Relaxed surfaces of MgSnP2 (I-42d)

Miller indices refer to the conventional cell with roughly a = 5.9 Å, c = 11.4 Å. A slab's termination, or an adsorbate's site, needn't be the most stable one. Unless it was free, the lattice is the bulk crystal's, which may come from another functional.

A (110) slab (6 Mg, 12 P and 6 Sn atoms), relaxed in r2SCAN+rVV10:
24
Lattice="7.0818 0 0 -2.1923 6.7339 0 0 0 24.7501" pbc="T T F"
P 2.453 5.951 6.847
P -0.021 2.525 7.083
Mg 2.28 3.552 7.549
Sn 6.729 0.104 7.596
Mg 1.47 6.679 9.098
Sn -1.028 3.337 9.236
P -0.93 5.857 9.216
P 3.689 2.476 9.327
P 0.137 2.494 11.321
P 2.559 5.836 11.277
Mg -2.115 6.688 11.346
Sn 2.518 3.319 11.395
Mg -1.018 3.322 13.405
P -0.959 5.861 13.429
Sn 1.422 6.686 13.355
P 3.655 2.469 13.474
P 2.593 5.843 15.423
P 0.166 2.49 15.534
Sn -2.124 6.704 15.514
Mg 2.566 3.312 15.652
Mg 3.376 0.185 17.202
Sn 5.633 3.471 17.154
P -1.117 5.892 17.667
P 3.549 2.584 17.903

A (001) slab (12 Mg, 24 P and 12 Sn atoms), relaxed in r2SCAN+rVV10:
48
Lattice="5.8844 0 0 0 11.7687 0 0 0 31.5115" pbc="T T F"
P 3.796 2.23 7.118
P 2.14 3.676 7.122
Sn 0.02 2.954 8.515
Mg 2.713 5.509 8.733
Sn 5.181 8.102 8.734
Mg 3.223 0.436 8.769
P 1.449 7.376 9.929
P 4.502 10.276 9.856
P 1.355 1.431 10.075
P 4.568 4.494 10.068
Mg 2.974 2.942 11.391
Mg 2.932 8.875 11.374
Sn 0.094 5.925 11.525
Sn 0.013 11.663 11.481
P 4.415 1.406 12.854
P 1.545 4.428 12.906
P 4.439 7.402 12.871
P 1.505 10.257 12.927
Mg 0.021 2.911 14.272
Sn 3.009 5.9 14.314
Sn 2.959 11.761 14.338
Mg 0.022 8.821 14.37
P 4.44 4.391 15.725
P 1.494 1.471 15.756
P 1.551 7.355 15.756
P 4.44 10.32 15.787
Mg 0.022 5.89 17.141
Mg 0.021 0.031 17.24
Sn 2.959 2.95 17.173
Sn 3.009 8.81 17.198
P 1.505 4.454 18.585
P 4.439 7.308 18.641
P 1.545 10.283 18.606
P 4.415 1.536 18.657
Sn 0.013 3.048 20.031
Sn 0.094 8.785 19.986
Mg 2.974 0 20.121
Mg 2.932 5.836 20.137
P 1.355 1.511 21.436
P 4.568 10.217 21.443
P 1.449 7.335 21.582
P 4.502 4.435 21.655
Mg 3.223 2.506 22.742
Sn 5.181 6.609 22.777
Mg 2.713 9.202 22.778
Sn 0.02 11.757 22.996
P 3.796 0.712 24.393
P 2.14 11.035 24.39

A (102) slab (10 Mg, 20 P and 10 Sn atoms), relaxed in r2SCAN+rVV10:
40
Lattice="5.8844 0 0 0 16.4273 0 0 0 22.5584" pbc="T T F"
P 4.361 2.13 6.886
P 4.265 14.339 6.879
P 4.467 6.112 7.021
P 4.35 10.126 7.077
Mg 5.602 12.339 7.438
Mg 5.565 16.388 7.413
Sn 5.598 3.985 7.704
Sn 5.632 8.138 7.76
Sn 3.115 14.329 9.039
Mg 3.105 1.982 9.13
P 1.576 12.293 9.145
P 1.592 16.36 9.096
Mg 3.055 6.06 9.226
Sn 3.013 10.257 9.218
P 1.579 4.03 9.336
P 1.62 8.148 9.338
Sn 0.13 16.334 11.144
Mg 0.064 12.26 11.173
P 4.476 14.326 11.218
P 4.524 1.945 11.279
P 4.476 5.99 11.34
P 4.476 10.158 11.279
Sn 0.13 3.983 11.414
Mg 0.064 8.056 11.385
P 1.62 12.169 13.221
P 1.579 16.286 13.222
Sn 3.013 10.059 13.341
Mg 3.055 14.257 13.332
Mg 3.105 1.907 13.428
P 1.576 8.023 13.413
P 1.592 3.957 13.462
Sn 3.115 5.987 13.519
Sn 5.632 12.179 14.798
Sn 5.598 16.331 14.855
Mg 5.565 3.929 15.145
Mg 5.602 7.978 15.12
P 4.35 10.191 15.481
P 4.467 14.204 15.537
P 4.361 1.759 15.672
P 4.265 5.977 15.68

A (103) slab (16 Mg, 32 P and 16 Sn atoms), relaxed in r2SCAN+rVV10 with the first 22 atoms held:
64
Lattice="5.8844 0 0 0 21.0472 0 0 0 27.137" pbc="T T F"
Mg 2.942 7.801 11.566
Mg 0 18.325 11.566
P 1.451 9.815 11.966
P 4.393 20.339 11.966
Mg 0 1.305 12.367
Mg 2.942 11.829 12.367
P 4.413 3.336 12.757
P 1.471 13.86 12.757
Sn 0 5.333 13.168
Sn 2.942 15.857 13.168
P 4.433 7.347 13.568
P 1.491 17.871 13.568
Sn 0 9.361 13.969
Sn 2.942 19.885 13.969
P 1.471 0.835 14.38
P 4.413 11.359 14.38
Mg 2.942 2.866 14.77
Mg 0 13.389 14.77
P 1.451 4.88 15.171
P 4.393 15.403 15.171
Mg 2.942 6.894 15.571
Mg 0 17.417 15.571
Sn 0.505 19.946 7.349
P 2.407 5.74 7.557
P 4.227 0.15 7.832
P 1.489 10.309 7.825
Sn 2.782 8.178 8.195
P 1.24 14.624 8.497
Mg 5.288 2.276 8.569
P 3.989 4.601 8.646
Mg 2.603 12.528 8.64
Mg 0.193 6.004 9.074
Mg 2.579 16.507 9.405
P 1.413 18.803 9.496
P 4.713 8.078 9.688
Sn 0.049 10.247 9.924
Sn 2.931 20.775 9.945
P 1.384 1.82 10.248
P 4.454 12.228 10.321
Sn 0.075 14.271 10.644
Sn 2.872 3.806 10.817
P 4.427 16.266 11.139
P 1.442 5.788 11.218
P 4.385 19.43 15.919
P 1.484 8.952 15.998
Sn 5.814 0.365 16.32
Sn 3.017 10.947 16.493
P 1.511 12.99 16.816
P 4.326 2.351 16.889
Sn 5.873 4.444 17.192
Sn 2.991 14.971 17.213
P 1.771 17.141 17.449
P 4.356 6.415 17.641
Mg 5.521 8.712 17.732
Mg 3.135 19.215 18.063
Mg 5.546 12.691 18.497
P 1.046 20.618 18.491
Mg 2.346 1.895 18.568
P 4.182 10.594 18.64
Sn 5.724 17.04 18.942
P 1.285 4.022 19.305
P 4.431 14.91 19.312
P 5.349 19.478 19.58
Sn 3.447 5.273 19.788

A (100) slab (8 Mg, 16 P and 8 Sn atoms), relaxed in r2SCAN+rVV10:
32
Lattice="5.8844 0 0 0 11.461 0 0 0 26.0887" pbc="T T F"
P 0.647 0.955 7.24
P 4.92 10.918 7.177
Sn 5.414 2.942 8.579
Sn 2.868 0.182 8.676
Mg 5.582 9.099 8.792
Mg 3.424 5.033 9.028
P 1.347 4.122 10.028
P 4.475 7.128 10.004
P 1.609 9.944 10.094
P 4.266 1.496 10.304
Sn 0.079 5.684 11.524
Mg 5.87 11.418 11.486
Sn 3.002 8.514 11.576
Mg 2.795 2.874 11.712
P 4.427 4.304 13.042
P 1.556 7.062 12.988
P 4.4 10.035 13.046
P 1.386 1.332 13.1
Mg 0.147 8.605 14.377
Sn 5.825 2.783 14.513
Mg 2.957 5.688 14.603
Sn 2.864 11.414 14.565
P 4.56 7.227 15.785
P 1.334 4.213 15.995
P 4.351 1.397 16.085
P 1.595 9.852 16.061
Mg 5.402 10.764 17.061
Mg 3.245 3.369 17.297
Sn 0.074 5.912 17.412
Sn 3.413 8.673 17.51
P 2.295 6.686 18.849
P 3.906 5.187 18.912

A (211) slab (8 Mg, 16 P and 8 Sn atoms), relaxed in r2SCAN+rVV10 with the first 12 atoms held:
32
Lattice="7.0818 0 0 -0.2524 10.9242 0 0 0 24.2414" pbc="T T F"
Mg 5.733 5.434 10.366
P 3.343 6.217 10.704
Mg 4.637 1.528 11.007
P 2.247 2.322 11.319
Sn 3.289 8.547 11.648
P 0.915 9.32 11.952
Sn 2.192 4.641 12.29
P 6.901 5.404 12.619
Mg 1.096 0.736 12.931
P 5.788 1.519 13.269
Mg 6.829 7.755 13.572
P 4.44 8.549 13.884
Sn 4.814 4.03 7.191
P 2.281 3.806 7.351
P 0.891 0.049 7.968
Mg 2.975 10.536 8.366
P 6.658 6.974 8.563
Mg 1.775 5.88 8.67
Sn 1.075 2.381 9.038
P 5.744 3.054 9.363
Sn -0.158 9.179 9.616
P 4.57 10.072 10.13
Sn 5.732 3.767 14.312
P 3.314 4.686 14.605
Sn 4.477 10.899 14.834
P 2.407 0.771 15.174
Mg 2.829 7.134 15.169
Mg 1.801 3.071 15.828
P 0.572 7.714 16.072
Sn 0.595 10.107 16.178
P 6.5 2.919 16.683
P 6.048 0.771 16.945
